Relaxed surfaces of Y2GeAl (P21/m)

Miller indices refer to the conventional cell with roughly a = 5.9 Å, b = 4.0 Å, c = 8.5 Å, beta = 107.9°. A slab's termination, or an adsorbate's site, needn't be the most stable one. Unless it was free, the lattice is the bulk crystal's, which may come from another functional.

A (10-1) slab (4 Al, 4 Ge and 8 Y atoms, net moment 1.6 μB), relaxed in r2SCAN:
16
Lattice="4.0038 0 0 0 8.7822 0 0 0 23.7996" pbc="T T F"
Y 3.003 3.212 7.799
Y 3.003 7.762 7.782
Ge 1.001 1.087 8.331
Al 1.001 5.493 8.259
Ge 3.003 5.504 9.935
Al 3.003 1.094 10.029
Y 1.001 3.354 10.708
Y 1.001 7.628 10.735
Y 3.003 1.028 13.092
Y 3.003 5.536 13.064
Al 1.001 3.288 13.77
Ge 1.001 7.661 13.865
Ge 3.003 3.295 15.469
Al 3.003 7.671 15.54
Y 1.001 1.17 16
Y 1.001 5.403 16.018

A (012) slab (8 Al, 8 Ge and 16 Y atoms, net moment 3.7 μB), relaxed in r2SCAN:
32
Lattice="5.8629 0 0 -2.5673 11.4188 0 0 0 24.8653" pbc="T T F"
Al 3.01 9.47 7.647
Ge 1.398 3.864 7.75
Y -0.038 1.125 7.947
Y 1.503 6.75 7.909
Al 2.844 1.866 8.541
Y 4.374 4.512 8.507
Y 0.104 10.166 8.477
Ge -1.396 7.542 8.557
Ge 1.385 0.917 10.528
Al 3.018 6.609 10.517
Y 1.486 3.908 10.703
Y 3.196 9.664 10.738
Y 4.363 1.706 11.309
Y 0.089 7.381 11.288
Ge 4.503 4.71 11.468
Al 0.292 10.445 11.506
Al 3.004 3.782 13.36
Ge -1.207 9.516 13.398
Y 1.5 1.102 13.556
Y 3.207 6.846 13.577
Y 0.1 4.563 14.127
Y 1.81 10.319 14.162
Ge 4.478 1.891 14.337
Al 0.278 7.617 14.349
Al 3.018 0.942 16.324
Ge -1.172 6.685 16.308
Y 3.191 4.06 16.388
Y -1.079 9.715 16.359
Y 0.038 1.682 16.918
Y 1.793 7.477 16.956
Ge 1.898 10.363 17.116
Al 0.286 4.756 17.218

A (111) slab (8 Al, 8 Ge and 16 Y atoms, net moment 4.3 μB), relaxed in r2SCAN:
32
Lattice="7.0996 0 0 0.1379 9.4271 0 0 0 24.8874" pbc="T T F"
Ge 1.813 4.07 7.732
Al 5.397 8.755 7.667
Y 0.507 1.302 7.936
Y 4.051 5.925 7.932
Y 4.044 2.142 8.49
Y 0.598 6.857 8.521
Al 6.481 4.055 8.566
Ge 2.972 8.809 8.578
Ge 6.564 2.304 10.52
Al 3.064 7.064 10.53
Y 1.803 4.208 10.705
Y 5.442 8.972 10.744
Y 1.8 0.449 11.301
Y 5.459 5.208 11.322
Al 4.18 2.399 11.517
Ge 0.669 7.14 11.502
Ge 4.31 0.62 13.386
Al 0.799 5.361 13.37
Y 6.62 2.551 13.565
Y 3.179 7.311 13.587
Y 6.775 8.215 14.143
Y 3.176 3.552 14.182
Al 1.916 0.696 14.358
Ge 5.515 5.455 14.367
Al 5.598 3.704 16.322
Ge 2.145 8.378 16.31
Y 4.382 0.902 16.366
Y 0.935 5.618 16.397
Y 0.928 1.835 16.955
Y 4.472 6.457 16.952
Ge 3.167 3.689 17.155
Al 6.82 8.432 17.221
